Relaxed point defects in Rb2HgSe (Fm-3m)

Each is one defect in a periodic cell, named by the atoms that it adds and removes. Nearby atoms may have rearranged, and its site needn't be the most stable one. Unless it was free, the lattice is the bulk crystal's, which may come from another functional.

One Se vacancy (Hg16Rb32Se15), relaxed in r2SCAN+rVV10:
63
Lattice="-8.1576 8.1576 -8.1576 8.1576 8.1576 -8.1576 8.1576 -8.1576 -8.1576" pbc="T T T"
Rb 6.128 6.128 -18.352
Se 4.089 4.089 -16.315
Hg 8.158 4.079 -16.315
Hg 4.079 8.158 -16.315
Rb 6.121 2.029 -14.286
Rb 10.194 2.029 -14.286
Rb 2.029 6.121 -14.286
Rb 6.128 6.128 -14.279
Rb 2.029 10.194 -14.286
Rb 2.109 2.109 -14.206
Hg 0 0 -12.33
Se 4.089 0 -12.226
Hg 8.158 0 -12.236
Se 12.226 0 -12.226
Se 0 4.089 -12.226
Hg 4.079 4.079 -12.236
Se 8.158 4.069 -12.246
Hg 0 8.158 -12.236
Se 4.069 8.158 -12.246
Se 0 12.226 -12.226
Rb 6.048 6.048 -10.267
Rb 2.029 -2.029 -10.194
Rb 6.128 -2.036 -10.187
Rb 10.187 -2.036 -10.187
Rb -2.029 2.029 -10.194
Rb 2.029 2.029 -10.194
Rb 6.128 2.036 -10.187
Rb 10.187 2.036 -10.187
Rb -2.036 6.128 -10.187
Rb 2.036 6.128 -10.187
Rb -2.036 10.187 -10.187
Rb 2.036 10.187 -10.187
Hg 8.158 -4.172 -8.158
Se 4.069 -4.069 -8.158
Se 0 0 -8.158
Hg 4.079 0 -8.158
Se 8.158 0 -8.158
Se -4.069 4.069 -8.158
Hg 0 4.079 -8.158
Se 4.069 4.069 -8.158
Hg 8.158 4.172 -8.158
Hg -4.172 8.158 -8.158
Se 0 8.158 -8.158
Hg 4.172 8.158 -8.158
Rb 2.029 -2.029 -6.121
Rb 6.128 -2.036 -6.128
Rb -2.029 2.029 -6.121
Rb 2.029 2.029 -6.121
Rb 6.128 2.036 -6.128
Rb -2.036 6.128 -6.128
Rb 2.036 6.128 -6.128
Rb 6.048 -6.048 -6.048
Rb -6.048 6.048 -6.048
Rb 6.048 6.048 -6.048
Hg 4.079 -4.079 -4.079
Se 4.089 0 -4.089
Hg -4.079 4.079 -4.079
Se 0 4.089 -4.089
Hg 4.079 4.079 -4.079
Hg 0 0 -3.986
Rb 2.109 -2.109 -2.109
Rb -2.109 2.109 -2.109
Rb 2.109 2.109 -2.109
